Relaxed crystal structures

Sr3Ta2O8 (C2/c), relaxed in HSE06:
{"group": "C2/c", "cell": {"a": 9.916, "b": 9.058, "c": 9.597, "beta": 112.58}, "sites": [["Sr", "4e", 0, 0.2386, 0.25], ["Sr", "8f", 0.1855, 0.0532, 0.0044], ["Ta", "8f", 0.0663, 0.3569, 0.6221], ["O", "8f", -0.0452, 0.449, 0.0871], ["O", "8f", 0.0536, 0.1768, 0.5206], ["O", "8f", 0.1193, 0.2926, 0.8456], ["O", "8f", 0.2328, 0.0898, 0.2993]]}

Zn3Ta2O8 (C2/c), relaxed in HSE06:
{"group": "C2/c", "cell": {"a": 8.866, "b": 8.432, "c": 9.545, "beta": 115.69}, "sites": [["Zn", "4e", 0, 0.2385, 0.25], ["Zn", "8f", 0.159, 0.4791, 0.9971], ["Ta", "8f", 0.0798, 0.1416, 0.6264], ["O", "8f", 0.0382, 0.1007, 0.1032], ["O", "8f", 0.0518, 0.3618, 0.5882], ["O", "8f", 0.149, 0.1329, 0.8529], ["O", "8f", 0.1985, 0.3762, 0.3552]]}

LaTa7O19 (P-6c2), relaxed in HSE06:
{"group": "P-6c2", "cell": {"a": 6.233, "c": 19.998}, "sites": [["La", "2a", 0, 0, 0], ["Ta", "2c", "1/3", "2/3", 0], ["Ta", "12l", 0.0264, 0.3352, 0.1562], ["O", "4g", 0, 0, 0.1329], ["O", "4h", "1/3", "2/3", 0.1676], ["O", "6k", 0.0418, 0.2928, 0.25], ["O", "12l", 0.0981, 0.3882, 0.0574], ["O", "12l", 0.4202, 0.0875, 0.6536]]}

LiTaO2 (P63/mmc), relaxed in HSE06:
{"group": "P6_3/mmc", "cell": {"a": 2.887, "c": 10.475}, "sites": [["Li", "2a", 0, 0, 0], ["Ta", "2c", "1/3", "2/3", 0.25], ["O", "4f", "1/3", "2/3", 0.6234]]}

Pb6Ta8O25 (C2), relaxed in HSE06:
{"group": "C2", "cell": {"a": 10.542, "b": 10.6, "c": 10.489, "beta": 90.22}, "sites": [["Pb", "4c", 0.1054, 0, 0.6106], ["Pb", "4c", 0.1235, 0.4931, 0.1358], ["Pb", "4c", 0.1296, 0.7396, 0.8671], ["Ta", "4c", 0.122, 0.2449, 0.8732], ["Ta", "4c", 0.1258, 0.4919, 0.6228], ["Ta", "4c", 0.1264, 0.9942, 0.1261], ["Ta", "4c", 0.1296, 0.7421, 0.3782], ["O", "2a", 0, 0.3129, 0], ["O", "2a", 0, 0.6168, 0], ["O", "2a", 0, 0.9295, 0], ["O", "2b", 0, 0.4424, 0.5], ["O", "2b", 0, 0.805, 0.5], ["O", "4c", 0.0014, 0.6218, 0.3038], ["O", "4c", 0.0027, 0.1177, 0.8159], ["O", "4c", 0.0621, 0.3739, 0.7537], ["O", "4c", 0.0623, 0.8724, 0.2521], ["O", "4c", 0.1875, 0.6198, 0.4995], ["O", "4c", 0.1918, 0.1219, 1.0004], ["O", "4c", 0.2439, 0.5588, 0.757], ["O", "4c", 0.2454, 0.8757, 0.4341], ["O", "4c", 0.2489, 0.8686, 0.0587], ["O", "4c", 0.2495, 0.1848, 0.7503]]}

ZnTa2O6 (Pbcn), relaxed in HSE06:
{"group": "Pbcn", "cell": {"a": 14.219, "b": 5.746, "c": 5.039}, "sites": [["Zn", "4c", 0, 0.1641, 0.25], ["Ta", "8d", 0.1605, 0.3233, 0.762], ["O", "8d", 0.0976, 0.3965, 0.4335], ["O", "8d", 0.0798, 0.1194, 0.9131], ["O", "8d", 0.2556, 0.1257, 0.5872]]}
